Relaxed surfaces of Ir23Ge3O3 (P-1)

Miller indices refer to the conventional cell with roughly a = 5.4 Å, b = 5.4 Å, c = 32.8 Å, alpha = 88.3°, beta = 91.6°, gamma = 120.1°. A slab's termination, or an adsorbate's site, needn't be the most stable one. Unless it was free, the lattice is the bulk crystal's, which may come from another functional.

A (001) slab (6 Ge, 46 Ir and 6 O atoms), relaxed in r2SCAN:
58
Lattice="5.4091 0 0 2.6881 4.6991 0 0 0 45.4383" pbc="T T F"
O 5.025 1.452 7.22
O 4.264 4.148 7.224
O 7.008 3.393 7.679
Ge 5.311 2.995 8.031
Ge 2.783 4.671 8.03
Ir 0.504 0.196 10.449
Ge 2.018 2.695 10.429
Ir 4.923 2.739 10.449
Ir 3.246 0.568 10.554
Ir 4.72 1.175 12.671
Ir 3.387 3.509 12.728
Ir 6.088 3.538 12.726
Ir 2.01 1.166 12.753
Ir 3.375 1.954 14.948
Ir 6.073 1.953 14.925
Ir 7.418 4.302 14.94
Ir 4.715 4.302 14.954
Ir 0.675 0.391 17.159
Ir 3.378 0.384 17.164
Ir 2.019 2.739 17.162
Ir 4.718 2.74 17.165
Ir 2.024 1.174 19.386
Ir 4.728 1.172 19.385
Ir 3.367 3.522 19.384
Ir 6.073 3.522 19.385
Ir 3.373 1.958 21.609
Ir 6.079 1.957 21.608
Ir 4.717 4.306 21.606
Ir 7.423 4.305 21.608
Ir 0.674 0.394 23.83
Ir 3.381 0.394 23.833
Ir 2.018 2.742 23.83
Ir 4.724 2.741 23.829
Ir 2.024 1.177 26.053
Ir 4.73 1.177 26.054
Ir 3.369 3.527 26.053
Ir 6.073 3.525 26.052
Ir 3.379 1.959 28.273
Ir 6.078 1.96 28.276
Ir 4.72 4.315 28.274
Ir 7.423 4.308 28.279
Ir 0.679 0.397 30.498
Ir 3.382 0.397 30.484
Ir 2.025 2.746 30.513
Ir 4.722 2.745 30.49
Ir 2.009 1.161 32.712
Ir 4.71 1.19 32.71
Ir 6.087 3.533 32.686
Ir 3.377 3.524 32.768
Ir 4.852 4.131 34.884
Ir 3.174 1.96 34.99
Ge 6.079 2.004 35.009
Ir 7.593 4.503 34.989
Ge 5.314 0.028 37.408
Ge 2.786 1.704 37.407
O 1.089 1.306 37.759
O 3.833 0.551 38.214
O 3.072 3.247 38.218
